Relaxed structures: P63/mmc Ti(0001) on I-43m Pd16S7(110)

15 cells of Ti(0001) on 2 of Pd16S7(110), with [4-510] along [1-1-1]; the film is strained by +1.9% and −0.2% in the plane and −0.5% along its normal. The learned potential PET-MAD placed the film on the substrate, for up to three pairs of terminations. DFT then relaxed up to 6 Å on each side of the interface, with the rest of the substrate held and the rest of the film rigid, and the same atoms of each slab alone.

The interface (Pd64S28Ti75), relaxed in r2SCAN+rVV10:
167
Lattice="7.7564 0 0 2.5854 14.6255 0 0 0 35.84" pbc="T T F"
S 2.658 3.763 7.016
S 7.829 11.076 7.016
S 6.956 2.208 7.075
S 7.517 7.3 7.075
S 4.37 9.521 7.075
S 4.931 14.612 7.075
Pd 4.835 3.132 7.224
Pd 1.336 5.606 7.221
Pd 2.25 10.444 7.224
Pd 6.507 12.919 7.221
Pd 6.001 0.082 7.389
Pd 5.833 5.687 7.386
Pd 3.416 7.395 7.389
Pd 3.248 13 7.386
Pd 0.663 0.944 8.552
Pd 3.78 0.909 8.633
Pd 7.355 3.869 8.632
Pd 8.951 8.222 8.633
Pd 5.834 8.257 8.552
Pd 4.77 11.181 8.632
S 4.368 6.177 9.107
S 9.539 13.489 9.107
Pd 2.203 3.114 9.164
Pd 7.374 10.427 9.164
Pd 4.729 3.994 9.788
Pd 2.188 5.788 9.786
Pd 2.143 11.307 9.788
Pd 7.359 13.101 9.786
S 5.128 1.804 10.257
S 7.749 5.434 10.258
S 2.543 9.116 10.257
S 5.163 12.746 10.258
Pd 2.156 0.304 10.793
Pd 7.323 2.133 10.794
Pd 7.327 7.616 10.793
Pd 4.738 9.446 10.794
Pd 4.744 6.708 11.308
Pd 9.915 14.02 11.308
S 1.774 2.511 11.409
S 6.944 9.824 11.409
Pd 4.744 0.273 11.877
Pd 6.432 4.563 11.877
Pd 2.158 7.586 11.877
Pd 3.847 11.876 11.877
Pd 3.185 4.505 11.978
Pd 8.356 11.817 11.978
Pd 6.385 1.799 13.39
Pd 3.178 1.936 13.441
Pd 0.761 3.631 13.404
Pd 7.359 6.673 13.382
Pd 3.896 9.163 13.428
Pd 8.386 9.282 13.414
Pd 5.98 11.01 13.448
Pd 4.734 13.964 13.355
S 5.044 3.662 13.483
S 1.815 6.029 13.523
S 5.163 7.27 13.476
S 2.442 10.965 13.453
S 6.933 13.337 13.536
S 10.271 14.547 13.488
Pd 3.239 4.529 14.841
Pd 6.446 4.617 15.043
Pd 3.817 11.894 15.041
Pd 8.308 11.897 14.954
Pd 2.264 7.686 15.089
Pd 4.695 0.308 15.181
S 1.798 2.602 15.269
S 7.087 9.982 15.341
Pd 4.772 6.724 15.645
Pd 9.782 13.991 15.631
Pd 1.994 0.367 15.761
Pd 7.351 2.152 15.828
Pd 7.411 7.783 15.809
Pd 4.983 9.506 15.995
S 7.868 5.663 16.636
S 2.863 9.335 16.735
S 4.921 12.912 16.802
S 5.261 1.908 16.89
Pd 2.345 5.641 17.175
Pd 2.175 11.459 17.226
Pd 4.45 4.043 17.301
Pd 7.141 12.838 17.482
Pd 1.907 3.003 17.77
Pd 7.573 10.172 17.846
Pd 3.445 0.66 17.905
Pd 6.98 3.812 17.877
S 4.465 6.385 17.998
Pd 1.418 7.997 17.974
Pd 0.483 0.892 18.063
S 9.351 13.621 18.06
Pd 6.569 7.48 18.303
Pd 4.833 10.837 18.347
Ti 4.253 13.28 19.1
Ti 8.213 5.737 19.193
Ti 5.12 2.225 19.337
Ti 2.857 9.722 19.364
Ti 2.851 4.176 19.724
Ti 5.501 5.132 19.762
Ti 2.976 6.974 19.795
Ti 9.261 11.977 19.821
Ti 7.07 14.032 19.843
Ti 7.84 3.004 19.948
Ti 5.375 8.735 19.92
Ti 6.664 11.24 19.94
Ti 2.268 1.314 20.001
Ti 8.146 8.805 20.109
Ti 7.138 0.324 20.195
Ti 4.482 11.284 21.616
Ti 1.012 4.706 21.901
Ti 6.54 6.73 21.857
Ti 3.332 2.76 22.031
Ti 6.044 3.6 21.997
Ti 3.821 5.604 22.017
Ti 1.856 10.433 22.02
Ti 5.288 14.113 21.972
Ti 5.327 0.817 22.091
Ti 4.005 8.523 22.095
Ti 7.643 12.542 22.105
Ti 2.608 13.261 22.095
Ti 0.583 1.709 22.223
Ti 1.507 7.417 22.174
Ti 6.791 9.525 22.16
Ti 7.12 0.351 24.331
Ti 2.122 1.326 24.331
Ti 4.88 2.301 24.331
Ti 7.638 3.276 24.331
Ti 2.639 4.251 24.331
Ti 5.397 5.226 24.331
Ti 8.155 6.201 24.331
Ti 3.156 7.176 24.331
Ti 5.914 8.151 24.331
Ti 8.672 9.126 24.331
Ti 3.673 10.101 24.331
Ti 6.431 11.076 24.331
Ti 9.189 12.052 24.331
Ti 4.19 13.027 24.331
Ti 6.948 14.002 24.331
Ti 5.439 0.731 26.679
Ti 0.441 1.706 26.679
Ti 3.199 2.681 26.679
Ti 5.957 3.656 26.679
Ti 0.958 4.631 26.679
Ti 3.716 5.606 26.679
Ti 6.474 6.581 26.679
Ti 1.475 7.556 26.679
Ti 4.233 8.531 26.679
Ti 6.991 9.506 26.679
Ti 1.992 10.481 26.679
Ti 4.75 11.456 26.679
Ti 7.508 12.431 26.679
Ti 2.509 13.406 26.679
Ti 5.267 14.381 26.679
Ti 7.123 0.373 28.836
Ti 2.124 1.348 28.836
Ti 4.882 2.323 28.836
Ti 7.64 3.298 28.836
Ti 2.641 4.274 28.836
Ti 5.399 5.248 28.836
Ti 8.157 6.223 28.836
Ti 3.158 7.199 28.836
Ti 5.916 8.174 28.836
Ti 8.674 9.149 28.836
Ti 3.675 10.124 28.836
Ti 6.433 11.099 28.836
Ti 9.191 12.074 28.836
Ti 4.193 13.049 28.836
Ti 6.95 14.024 28.836

The strained slab of P63/mmc Ti(0001) alone (Ti75), relaxed in r2SCAN+rVV10:
75
Lattice="7.7564 0 0 2.5854 14.6255 0 0 0 22.4" pbc="T T F"
Ti 7.165 0.345 6.718
Ti 2.167 1.32 6.719
Ti 4.924 2.296 6.722
Ti 7.681 3.273 6.722
Ti 2.683 4.247 6.72
Ti 5.441 5.219 6.719
Ti 8.199 6.197 6.719
Ti 3.199 7.174 6.721
Ti 5.957 8.146 6.723
Ti 8.715 9.122 6.72
Ti 3.718 10.094 6.717
Ti 6.474 11.072 6.719
Ti 9.232 12.049 6.723
Ti 4.232 13.022 6.723
Ti 6.991 13.996 6.719
Ti 5.5 0.697 8.861
Ti 0.501 1.672 8.86
Ti 3.258 2.649 8.862
Ti 6.016 3.624 8.865
Ti 1.02 4.6 8.863
Ti 3.777 5.574 8.861
Ti 6.534 6.546 8.862
Ti 1.534 7.524 8.863
Ti 4.292 8.5 8.865
Ti 7.052 9.475 8.863
Ti 2.054 10.448 8.861
Ti 4.809 11.423 8.861
Ti 7.566 12.398 8.863
Ti 2.569 13.376 8.866
Ti 5.328 14.349 8.863
Ti 7.181 0.316 11.203
Ti 2.182 1.291 11.203
Ti 4.94 2.266 11.203
Ti 7.698 3.241 11.203
Ti 2.699 4.216 11.203
Ti 5.457 5.191 11.203
Ti 8.215 6.166 11.203
Ti 3.216 7.141 11.203
Ti 5.974 8.116 11.203
Ti 8.732 9.091 11.203
Ti 3.733 10.066 11.203
Ti 6.491 11.041 11.203
Ti 9.249 12.016 11.203
Ti 4.251 12.991 11.203
Ti 7.008 13.966 11.203
Ti 5.5 0.695 13.55
Ti 0.501 1.67 13.55
Ti 3.259 2.646 13.55
Ti 6.017 3.62 13.55
Ti 1.018 4.596 13.55
Ti 3.776 5.571 13.55
Ti 6.534 6.546 13.55
Ti 1.536 7.521 13.55
Ti 4.293 8.496 13.55
Ti 7.051 9.471 13.55
Ti 2.053 10.446 13.55
Ti 4.81 11.421 13.55
Ti 7.568 12.396 13.55
Ti 2.57 13.371 13.55
Ti 5.328 14.346 13.55
Ti 7.183 0.338 15.707
Ti 2.184 1.313 15.707
Ti 4.942 2.288 15.707
Ti 7.7 3.263 15.707
Ti 2.702 4.238 15.707
Ti 5.459 5.213 15.707
Ti 8.217 6.188 15.707
Ti 3.219 7.163 15.707
Ti 5.976 8.138 15.707
Ti 8.734 9.113 15.707
Ti 3.736 10.088 15.707
Ti 6.494 11.063 15.707
Ti 9.251 12.039 15.707
Ti 4.253 13.014 15.707
Ti 7.011 13.989 15.707

The interface (Pd64S28Ti75), relaxed in r2SCAN+rVV10:
167
Lattice="7.7564 0 0 2.5854 14.6255 0 0 0 35.84" pbc="T T F"
Pd 0.542 0.77 6.894
Pd 5.713 8.082 6.894
Pd 3.704 0.821 6.952
Pd 7.299 3.764 6.953
Pd 8.875 8.133 6.952
Pd 4.714 11.077 6.953
S 4.38 6.198 7.171
S 9.551 13.511 7.171
Pd 2.138 3.016 7.575
Pd 7.309 10.328 7.575
Pd 4.721 4.003 7.842
Pd 2.197 5.784 7.845
Pd 2.136 11.316 7.842
Pd 7.368 13.096 7.845
S 5.205 1.847 8.236
S 7.758 5.52 8.242
S 2.619 9.16 8.236
S 5.172 12.832 8.242
Pd 2.097 0.311 9.051
Pd 7.347 2.081 9.053
Pd 7.268 7.624 9.051
Pd 4.761 9.394 9.053
Pd 4.67 6.606 9.459
Pd 9.841 13.918 9.459
S 1.755 2.487 9.74
S 6.926 9.8 9.74
Pd 4.748 0.34 9.926
Pd 6.488 4.587 9.932
Pd 2.162 7.652 9.926
Pd 3.902 11.899 9.932
Pd 3.136 4.433 10.066
Pd 8.307 11.745 10.066
S 5.028 3.682 11.527
S 1.785 5.975 11.522
S 2.442 10.994 11.527
S 6.955 13.288 11.522
Pd 6.427 1.842 11.593
Pd 3.206 1.926 11.584
Pd 0.748 3.666 11.588
Pd 7.337 6.679 11.591
S 5.141 7.279 11.571
Pd 3.842 9.155 11.593
Pd 8.377 9.239 11.584
Pd 5.919 10.979 11.588
Pd 4.752 13.991 11.591
S 10.311 14.592 11.571
Pd 3.185 4.505 13.042
Pd 8.356 11.817 13.042
Pd 4.744 0.273 13.143
Pd 6.432 4.563 13.143
Pd 2.158 7.586 13.143
Pd 3.847 11.876 13.143
S 1.781 2.582 13.646
S 6.943 9.85 13.571
Pd 4.744 6.706 13.682
Pd 9.917 14.01 13.667
Pd 2.134 0.384 14.241
Pd 7.354 2.122 14.269
Pd 7.293 7.678 14.283
Pd 4.767 9.424 14.268
S 5.109 12.823 14.743
S 5.16 1.767 14.786
S 7.736 5.495 14.768
S 2.58 9.031 14.829
Pd 4.752 3.933 15.24
Pd 2.13 11.209 15.244
Pd 7.282 13.101 15.22
Pd 2.163 5.79 15.308
Pd 7.284 10.415 15.774
S 9.491 13.425 15.802
Pd 2.206 3.086 15.854
S 4.406 6.134 15.851
Pd 7.364 3.913 16.343
Pd 4.657 11.271 16.348
Pd 3.824 0.911 16.4
Pd 0.508 0.72 16.52
Pd 8.984 8.189 16.482
Pd 5.572 8.093 16.663
Pd 5.116 2.85 17.846
Pd 8.552 5.736 17.848
Pd 2.961 12.795 17.84
Pd 6.17 13.06 17.811
Pd 8.499 14.492 17.831
Pd 5.807 5.614 17.913
Pd 1.862 10.353 17.867
Pd 3.317 6.657 17.987
S 7.447 11.194 18.023
S 2.246 0.299 18.14
S 7.388 2.384 18.124
S 4.172 9.889 18.123
S 2.777 3.453 18.191
S 7.391 8.211 18.211
Ti 5.277 8.519 19.64
Ti 8.498 12.668 19.71
Ti 1.533 2.012 19.777
Ti 7.009 3.994 19.83
Ti 2.382 8 19.808
Ti 5.678 11.535 19.842
Ti 3.82 0.034 19.941
Ti 6.49 0.992 19.945
Ti 2.045 5.026 19.867
Ti 7.521 6.75 20.012
Ti 7.851 9.774 19.982
Ti 3.531 13.727 19.967
Ti 4.247 2.999 20.102
Ti 4.713 5.858 20.09
Ti 3.031 10.818 20.096
Ti 0.936 3.596 22.049
Ti 0.434 0.73 22.135
Ti 4.065 7.578 22.098
Ti 6.8 8.383 22.138
Ti 4.787 10.303 22.111
Ti 7.45 11.488 22.132
Ti 5.192 13.216 22.101
Ti 8.016 14.291 22.133
Ti 3.093 1.581 22.154
Ti 5.965 2.599 22.156
Ti 3.589 4.566 22.24
Ti 6.428 5.441 22.21
Ti 1.464 6.512 22.155
Ti 1.83 9.387 22.185
Ti 2.382 12.431 22.167
Ti 3.683 0.042 24.447
Ti 6.441 1.017 24.447
Ti 1.443 1.992 24.447
Ti 4.201 2.967 24.447
Ti 6.958 3.942 24.447
Ti 1.96 4.917 24.447
Ti 4.718 5.892 24.447
Ti 7.476 6.867 24.447
Ti 2.477 7.842 24.447
Ti 5.235 8.817 24.447
Ti 7.993 9.793 24.447
Ti 2.994 10.768 24.447
Ti 5.752 11.743 24.447
Ti 8.51 12.718 24.447
Ti 3.511 13.693 24.447
Ti 0.366 0.638 26.794
Ti 3.124 1.613 26.794
Ti 5.881 2.588 26.794
Ti 0.883 3.563 26.794
Ti 3.641 4.538 26.794
Ti 6.399 5.513 26.794
Ti 1.4 6.488 26.794
Ti 4.158 7.463 26.794
Ti 6.916 8.438 26.794
Ti 1.917 9.413 26.794
Ti 4.675 10.388 26.794
Ti 7.433 11.363 26.794
Ti 2.434 12.338 26.794
Ti 5.192 13.313 26.794
Ti 7.95 14.288 26.794
Ti 3.681 0.02 28.951
Ti 6.439 0.995 28.951
Ti 1.44 1.97 28.951
Ti 4.198 2.945 28.951
Ti 6.956 3.92 28.951
Ti 1.958 4.895 28.951
Ti 4.715 5.87 28.951
Ti 7.473 6.845 28.951
Ti 2.475 7.82 28.951
Ti 5.232 8.795 28.951
Ti 7.99 9.77 28.951
Ti 2.992 10.745 28.951
Ti 5.75 11.72 28.951
Ti 8.507 12.695 28.951
Ti 3.509 13.67 28.951
